Relaxed surfaces of Ti2Sn2WMoO14 (P-1)

Miller indices refer to the conventional cell with roughly a = 5.6 Å, b = 4.6 Å, c = 17.9 Å, alpha = 90.0°, beta = 99.6°, gamma = 90.1°. A slab's termination, or an adsorbate's site, needn't be the most stable one. Unless it was free, the lattice is the bulk crystal's, which may come from another functional.

A (001) slab (2 Mo, 28 O, 4 Sn, 4 Ti and 2 W atoms), relaxed in r2SCAN+rVV10:
40
Lattice="4.6428 0 0 -0.0282 5.5761 0 0 0 30.629" pbc="T T F"
O 1.346 0.308 7.416
O 0.975 3.099 7.37
O 3.552 1.55 8.344
O 3.398 4.325 8.321
Mo 2.332 0.099 8.748
W 0.074 2.896 8.79
O 1.292 1.747 9.745
O 0.999 4.514 9.734
O 3.203 0.289 10.7
O 3.734 3.088 10.692
Sn 2.344 1.896 11.572
Sn 4.595 4.691 11.57
O 0.919 0.71 12.429
O 1.381 3.494 12.427
O 3.392 2.153 13.336
O 3.541 4.939 13.336
Ti 4.615 1.024 14.127
Ti 2.313 3.811 14.127
O 1.247 2.136 14.904
O 1.041 4.924 14.904
O 3.573 0.652 15.725
O 3.367 3.44 15.725
Ti 2.301 1.765 16.502
Ti 0 4.552 16.502
O 1.073 0.637 17.293
O 1.223 3.423 17.293
O 3.233 2.082 18.202
O 3.695 4.867 18.2
Sn 0.019 0.885 19.059
Sn 2.271 3.68 19.057
O 0.88 2.488 19.937
O 1.411 5.287 19.929
O 3.616 1.062 20.895
O 3.322 3.829 20.884
W 4.54 2.681 21.839
Mo 2.283 5.477 21.881
O 1.216 1.251 22.308
O 1.062 4.026 22.285
O 3.269 5.268 23.213
O 3.639 2.477 23.259

A (001) slab (4 Mo, 56 O, 8 Sn, 8 Ti and 4 W atoms), relaxed in r2SCAN+rVV10 with the first 44 atoms held:
80
Lattice="4.6428 0 0 -0.0282 5.5761 0 0 0 48.2713" pbc="T T F"
O 1.247 2.136 14.904
O 1.041 4.924 14.904
O 3.573 0.652 15.725
O 3.367 3.44 15.725
Ti 2.301 1.766 16.502
Ti 0 4.552 16.501
O 1.072 0.638 17.293
O 1.223 3.424 17.293
O 3.231 2.082 18.203
O 3.696 4.866 18.2
Sn 0.019 0.886 19.06
Sn 2.27 3.681 19.057
O 0.876 2.492 19.936
O 1.414 5.29 19.929
O 3.618 1.062 20.896
O 3.32 3.829 20.885
W 4.541 2.682 21.837
Mo 2.28 5.478 21.882
O 1.223 1.261 22.298
O 1.057 4.031 22.278
O 3.268 5.262 23.213
O 3.64 2.471 23.259
O 0.983 0.063 25.012
O 1.326 2.848 25.058
O 3.399 1.273 25.974
O 3.537 4.079 25.993
Mo 2.314 2.632 26.389
W 0.054 5.428 26.434
O 1.005 1.472 27.375
O 1.274 4.281 27.386
O 3.746 0.042 28.335
O 3.181 2.82 28.342
Sn 4.604 1.648 29.211
Sn 2.324 4.429 29.214
O 1.391 0.452 30.068
O 0.899 3.244 30.071
O 3.55 1.896 30.978
O 3.371 4.686 30.978
Ti 2.321 0.768 31.769
Ti 4.595 3.558 31.77
O 1.049 1.882 32.546
O 1.227 4.67 32.546
O 3.376 0.398 33.367
O 3.553 3.186 33.368
O 1.346 0.308 7.416
O 0.975 3.099 7.37
O 3.552 1.55 8.344
O 3.398 4.325 8.321
Mo 2.332 0.099 8.748
W 0.074 2.896 8.79
O 1.292 1.747 9.745
O 0.999 4.514 9.734
O 3.203 0.289 10.7
O 3.734 3.088 10.692
Sn 2.344 1.896 11.572
Sn 4.595 4.691 11.57
O 0.919 0.71 12.429
O 1.381 3.494 12.427
O 3.392 2.153 13.336
O 3.541 4.939 13.336
Ti 4.615 1.024 14.127
Ti 2.313 3.811 14.127
Ti 0.008 1.51 34.144
Ti 2.281 4.299 34.144
O 1.231 0.381 34.936
O 1.053 3.171 34.935
O 3.703 1.824 35.842
O 3.213 4.616 35.844
Sn 2.279 0.638 36.699
Sn -0.001 3.419 36.702
O 1.419 2.245 37.571
O 0.86 5.022 37.579
O 3.33 0.787 38.526
O 3.596 3.596 38.538
Mo 2.291 2.435 39.523
W 4.52 5.215 39.481
O 1.07 0.984 39.928
O 1.196 3.785 39.95
O 3.277 2.226 40.855
O 3.619 5.011 40.902
